Relaxed structures: C2221 BaNb2O6(010) on I4/m Ga2Te5(101)

1 cell of BaNb2O6(010) on 2 of Ga2Te5(101), with [100] along [010]; the film is strained by +3.5% and +2.5% in the plane and −1.6% along its normal. The learned potential PET-MAD placed the film on the substrate, for up to three pairs of terminations. DFT then relaxed up to 6 Å on each side of the interface, with the rest of the substrate held and the rest of the film rigid, and the same atoms of each slab alone.

The interface (12 Ba, 20 Ga, 24 Nb, 72 O and 50 Te atoms), relaxed in r2SCAN+rVV10:
178
Lattice="-4.8492 6.383 0 -8.4019 -6.383 0 0 0 57.6" pbc="T T F"
Te -11.577 -1.896 6.774
Te -4.951 -1.896 6.774
Te -8.481 -4.585 7.77
Te -6.705 1.798 7.77
Ga -6.092 -3.627 8.212
Ga -4.316 2.756 8.212
Te -9.393 -1.816 8.572
Te -2.768 -1.816 8.572
Te -9.924 0.951 9.802
Te -3.298 0.951 9.802
Ga -7.688 -5.763 10.03
Ga -5.911 0.62 10.03
Te -6.716 -1.825 10.441
Te -4.94 4.558 10.441
Te -8.644 -4.702 12.271
Te -6.867 1.681 12.271
Ga -7.682 -0.803 12.688
Ga -1.057 -0.803 12.688
Te -10.293 -1.074 13.026
Te -3.668 -1.074 13.026
Te -6.146 -4.669 13.991
Te -4.369 1.714 13.991
Te -6.847 -1.881 14.957
Te -5.071 4.502 14.957
Ga -9.459 -2.152 15.294
Ga -2.833 -2.152 15.294
Te -8.497 1.747 15.711
Te -1.871 1.747 15.711
Te -10.42 -1.018 17.484
Te -3.795 -1.018 17.484
Ga -4.609 -3.502 17.901
Ga -2.833 2.881 17.901
Te -7.221 -3.773 18.238
Te -5.444 2.61 18.238
Te -7.922 -0.985 19.204
Te -1.297 -0.985 19.204
Te -8.624 1.803 20.169
Te -1.998 1.803 20.169
Ga -6.386 -4.851 20.507
Ga -4.609 1.532 20.507
Te -12.05 -0.952 20.923
Te -5.424 -0.952 20.923
Te -7.347 -3.717 22.697
Te -5.571 2.666 22.697
Ga -8.162 -6.201 23.113
Ga -6.386 0.182 23.113
Te -8.997 -0.089 23.451
Te -2.371 -0.089 23.451
Te -4.849 -3.684 24.416
Te -3.073 2.699 24.416
Te -12.176 -0.896 25.382
Te -5.551 -0.896 25.382
Ga -8.162 -1.167 25.719
Ga -1.536 -1.167 25.719
Te -8.977 -3.651 26.136
Te -7.2 2.732 26.136
Te -9.076 -0.072 27.941
Te -2.476 -0.02 27.896
Ga -3.332 -2.455 28.279
Ga -9.94 -2.548 28.358
Te -5.941 -2.822 28.623
Te -4.147 3.593 28.702
Te -6.614 -0.124 29.588
Te -13.196 0.027 29.698
Te -7.361 2.709 30.52
Te -9.11 -3.558 30.664
Ga -10.007 2.424 30.872
Ga -3.337 2.492 30.968
Te -10.662 0.007 31.208
Te -3.963 -0.003 31.273
O -3.974 3.576 32.407
O -5.62 -3.012 32.46
Ba -7.438 3.761 33.783
O -7.979 -4.152 33.911
O -7.381 -1.292 33.98
Nb -6.482 -2.937 34.078
O -10.238 -1.449 34.061
O -2.446 2.185 34.122
Nb -3.661 4.261 34.074
O -4.743 5.791 34.057
Ba -4.941 0.563 34.448
O -10.138 1.386 34.419
Nb -9.046 -0.062 34.502
Nb -1.018 1.135 34.477
O -4.825 -2.138 34.989
O -5.111 3.172 34.988
O -2.385 -0.348 35.144
O -7.491 1.291 35.092
O -6.816 -3.185 36.222
O -11.554 -2.092 36.213
O -9.148 -5.053 36.31
O -9.089 -0.357 36.352
O -6.09 -0.409 36.781
O -3.758 1.454 36.777
Nb -5.37 -2.105 36.91
Nb -4.508 3.142 36.913
Nb -7.684 1.189 37.033
Nb -2.183 -0.192 37.068
Ba -11.491 0.601 37.235
O -9.079 2.382 37.214
O -5.667 4.992 37.272
Ba -9.18 -2.696 37.721
O -3.602 -1.281 37.717
O -6.282 2.296 37.687
O -6.052 -2.341 38.693
O -7.947 0.14 38.684
O -1.917 0.899 38.68
O -3.804 3.379 38.687
O -7.768 -4.475 39.645
O -10.498 -0.876 39.644
Ba -4.933 0.518 39.622
O -9.803 1.821 40.125
O -4.911 5.593 40.12
Ba -7.362 3.707 40.234
Nb -8.985 0.207 40.34
Nb -0.88 0.823 40.337
Nb -6.605 -3.051 40.409
Nb -3.259 4.084 40.41
O -10.283 -3.493 40.592
O -7.983 -1.856 40.592
O -5.053 -1.843 41.12
O -2.658 0.026 41.079
O -7.207 1.013 41.08
O -4.81 2.878 41.119
O -8.999 -5.368 42.269
O -6.594 -3.525 42.31
O -11.668 -1.822 42.309
O -9.263 0.016 42.272
O -8.46 2.81 42.788
O -6.252 4.607 42.783
Nb -5.328 -2.032 43.049
Nb -2.185 -0.139 42.979
Nb -7.675 1.173 42.981
Nb -4.535 3.066 43.048
Ba -9.134 -2.678 43.154
O -6.679 -0.833 43.267
O -3.179 1.874 43.264
O -3.878 -0.87 43.735
O -5.982 1.902 43.735
Ba -11.56 0.517 43.764
O -5.522 -3.052 44.704
O -1.379 0.187 44.707
O -8.476 0.85 44.713
O -4.342 4.09 44.7
O -8.053 -4.074 45.669
O -10.216 -1.278 45.662
Ba -7.372 3.696 45.655
O -7.384 -1.335 46.149
Ba -4.934 0.518 46.091
O -2.481 2.366 46.147
Nb -6.431 -2.887 46.417
Nb -9.082 0.051 46.396
Nb -0.786 0.98 46.395
Nb -3.436 3.921 46.412
O -12.753 -0.34 46.599
O -10.363 1.374 46.601
O -2.473 -0.395 47.094
O -7.391 1.412 47.101
O -4.895 -2.063 47.166
O -4.976 3.098 47.16
O -9.282 -5.043 48.313
O -6.888 -3.247 48.301
O -11.388 -2.103 48.296
O -8.995 -0.32 48.307
Nb -2.311 -0.195 48.925
Nb -7.559 1.217 48.933
Ba -11.561 0.518 48.959
O -6.507 -0.517 49.291
O -3.387 1.534 49.255
Nb -5.491 -2.142 49.375
O -9.035 2.198 49.401
Nb -4.385 3.167 49.364
O -5.687 5.203 49.395
Ba -9.147 -2.678 49.518
O -3.716 -1.264 49.612
O -6.159 2.292 49.615
O -6.236 -2.803 50.821
O -3.611 3.814 50.803

The strained slab of C2221 BaNb2O6(010) alone (12 Ba, 24 Nb and 72 O atoms), relaxed in r2SCAN+rVV10:
108
Lattice="-4.8492 6.383 0 -8.4019 -6.383 0 0 0 32" pbc="T T F"
O -5.395 -2.732 6.859
O -4.339 3.514 6.866
O -7.882 -4.125 8.148
O -10.31 -1.316 8.15
O -7.371 -1.226 8.222
Ba -7.546 3.511 8.165
Nb -6.371 -2.87 8.309
O -2.388 2.11 8.304
Nb -3.733 4.26 8.323
O -4.734 5.87 8.32
O -9.806 1.459 8.441
Nb -8.995 -0.135 8.791
Ba -4.776 0.605 8.753
Nb -0.904 1.176 8.787
O -4.771 -2.052 9.329
O -2.321 -0.365 9.448
O -5.158 3.196 9.372
O -7.352 1.238 9.457
O -6.738 -3.204 10.53
O -11.489 -2.121 10.514
O -9.107 -5.007 10.63
O -9.138 -0.345 10.636
O -6.048 -0.41 11.137
O -3.722 1.452 11.059
Nb -5.338 -2.118 11.239
Nb -4.45 3.162 11.227
Nb -2.138 -0.195 11.368
Nb -7.612 1.185 11.367
O -9.016 2.392 11.499
Ba -11.495 0.575 11.644
O -5.583 5.03 11.596
O -3.541 -1.286 12.027
O -6.245 2.297 12.047
Ba -9.131 -2.684 12.066
O -6.02 -2.354 13.023
O -7.915 0.128 13.014
O -1.885 0.886 13.01
O -3.772 3.366 13.017
O -7.736 -4.487 13.975
O -10.465 -0.888 13.974
Ba -4.901 0.505 13.952
O -4.879 5.581 14.45
O -9.771 1.809 14.455
Ba -7.33 3.694 14.564
Nb -6.573 -3.064 14.739
Nb -8.953 0.195 14.67
Nb -0.848 0.811 14.666
Nb -3.227 4.072 14.74
O -10.251 -3.506 14.921
O -7.951 -1.868 14.922
O -2.626 0.013 15.409
O -7.175 1.001 15.41
O -4.778 2.866 15.448
O -5.021 -1.856 15.45
O -8.967 -5.38 16.599
O -6.562 -3.538 16.64
O -11.636 -1.835 16.64
O -9.231 0.004 16.602
O -8.428 2.798 17.118
O -6.22 4.595 17.113
Nb -2.153 -0.151 17.309
Nb -7.643 1.16 17.311
Nb -5.296 -2.044 17.379
Nb -4.503 3.054 17.378
Ba -9.102 -2.691 17.484
O -6.647 -0.845 17.597
O -3.147 1.862 17.594
O -3.846 -0.882 18.065
Ba -11.528 0.505 18.094
O -5.95 1.889 18.065
O -5.49 -3.064 19.034
O -1.347 0.175 19.037
O -8.444 0.838 19.043
O -4.31 4.078 19.03
O -8.021 -4.087 20
O -10.184 -1.29 19.992
Ba -7.34 3.684 19.985
Ba -4.902 0.506 20.421
O -7.352 -1.347 20.479
O -2.449 2.353 20.477
Nb -6.399 -2.9 20.747
Nb -9.05 0.039 20.726
Nb -0.754 0.967 20.724
Nb -3.404 3.908 20.742
O -12.721 -0.352 20.929
O -10.331 1.361 20.931
O -2.441 -0.408 21.424
O -7.359 1.4 21.431
O -4.863 -2.076 21.496
O -4.944 3.086 21.49
O -9.25 -5.055 22.643
O -6.856 -3.259 22.631
O -11.356 -2.115 22.626
O -8.963 -0.332 22.637
Nb -2.278 -0.208 23.255
Ba -11.528 0.505 23.289
Nb -7.527 1.204 23.263
O -6.475 -0.529 23.62
O -3.354 1.522 23.585
Nb -5.459 -2.155 23.705
O -9.003 2.185 23.731
Nb -4.353 3.155 23.694
O -5.655 5.191 23.725
Ba -9.115 -2.691 23.848
O -3.684 -1.277 23.942
O -6.127 2.28 23.945
O -3.579 3.801 25.133
O -6.204 -2.815 25.151
